Relaxed surfaces of WSiO5 (P4/n)

Miller indices refer to the conventional cell with roughly a = 6.3 Å, c = 4.0 Å. A slab's termination, or an adsorbate's site, needn't be the most stable one. Unless it was free, the lattice is the bulk crystal's, which may come from another functional.

A (001) slab (30 O, 6 Si and 6 W atoms), relaxed in r2SCAN:
42
Lattice="6.359 0 0 0 6.359 0 0 0 28.9861" pbc="T T F"
O 1.59 1.59 7.212
W 1.59 1.59 8.89
O 3.456 1.558 9.259
O 6.083 1.621 9.259
O 1.621 3.456 9.259
O 1.558 6.083 9.259
Si 4.769 1.59 10.178
Si 1.59 4.769 10.178
O 4.799 0.243 11.105
O 4.739 2.936 11.105
O 0.243 4.739 11.105
O 2.936 4.799 11.105
O 1.59 1.59 11.505
W 4.769 4.769 11.547
W 1.59 1.59 13.22
O 4.769 4.769 13.267
O 3.45 1.545 13.56
O 6.089 1.635 13.56
O 1.635 3.45 13.56
O 1.545 6.089 13.56
Si 4.769 1.59 14.493
Si 1.59 4.769 14.493
O 4.814 0.27 15.426
O 4.724 2.909 15.426
O 0.27 4.724 15.426
O 2.909 4.814 15.426
O 1.59 1.59 15.719
W 4.769 4.769 15.766
W 1.59 1.59 17.439
O 4.769 4.769 17.481
O 3.423 1.56 17.881
O 6.116 1.62 17.881
O 1.62 3.423 17.881
O 1.56 6.116 17.881
Si 4.769 1.59 18.808
Si 1.59 4.769 18.808
O 4.801 0.276 19.727
O 4.738 2.903 19.727
O 0.276 4.738 19.727
O 2.903 4.801 19.727
W 4.769 4.769 20.096
O 4.769 4.769 21.774

A (110) slab (60 O, 12 Si and 12 W atoms), relaxed in r2SCAN with the first 32 atoms held:
84
Lattice="8.3064 0 0 0 8.993 0 0 0 28.2295" pbc="T T F"
Si 2.077 2.248 11.866
Si 6.23 2.248 11.866
Si 2.077 6.745 11.866
Si 6.23 6.745 11.866
O 1.157 1.219 12.709
O 5.31 1.219 12.709
O 2.996 5.716 12.709
O 7.149 5.716 12.709
O 2.996 3.091 12.896
O 7.149 3.091 12.896
O 1.157 7.587 12.896
O 5.31 7.587 12.896
W 0.837 0 14.115
O 3.26 0 14.115
W 4.991 0 14.115
O 7.413 0 14.115
O 0.893 4.497 14.115
W 3.316 4.497 14.115
O 5.046 4.497 14.115
W 7.469 4.497 14.115
O 1.157 1.406 15.334
O 5.31 1.406 15.334
O 2.996 5.902 15.334
O 7.149 5.902 15.334
O 2.996 3.277 15.52
O 7.149 3.277 15.52
O 1.157 7.774 15.52
O 5.31 7.774 15.52
Si 2.077 2.248 16.363
Si 6.23 2.248 16.363
Si 2.077 6.745 16.363
Si 6.23 6.745 16.363
O 7.121 1.026 8.203
O 5.339 5.523 8.203
O 3.087 1.052 8.288
O 1.067 5.549 8.288
O 4.643 2.924 8.513
O 7.816 7.42 8.513
O 1.491 2.883 8.563
O 2.662 7.379 8.563
Si 3.128 2.582 9.024
Si 1.025 7.079 9.024
W 7.418 0.024 9.541
W 0.779 4.246 9.536
O 7.34 4.162 9.483
W 5.042 4.521 9.541
W 3.374 8.742 9.536
O 5.119 8.659 9.483
O 3.13 4.23 9.751
O 1.023 8.727 9.751
O 2.95 1.656 10.567
O 1.203 6.152 10.567
O 7.18 1.344 10.876
O 5.28 5.84 10.876
O 5.349 3.23 11.015
O 7.111 7.726 11.015
O 1.087 3.373 11.186
O 3.067 7.87 11.186
O 7.22 1.123 17.044
O 5.24 5.62 17.044
O 2.957 1.267 17.214
O 1.196 5.763 17.214
O 1.127 3.153 17.353
O 3.027 7.649 17.353
O 5.356 2.841 17.662
O 7.104 7.337 17.662
O 5.176 0.266 18.479
O 7.283 4.763 18.479
O 0.966 0.334 18.746
W 7.528 0.251 18.694
W 0.889 4.472 18.688
W 4.932 4.747 18.694
O 3.187 4.831 18.746
W 3.265 8.969 18.688
Si 5.178 1.914 19.205
Si 7.282 6.411 19.205
O 3.663 1.573 19.717
O 6.815 1.614 19.667
O 0.49 6.069 19.717
O 5.645 6.11 19.667
O 5.22 3.444 19.942
O 7.24 7.941 19.942
O 1.185 3.47 20.027
O 2.968 7.967 20.027
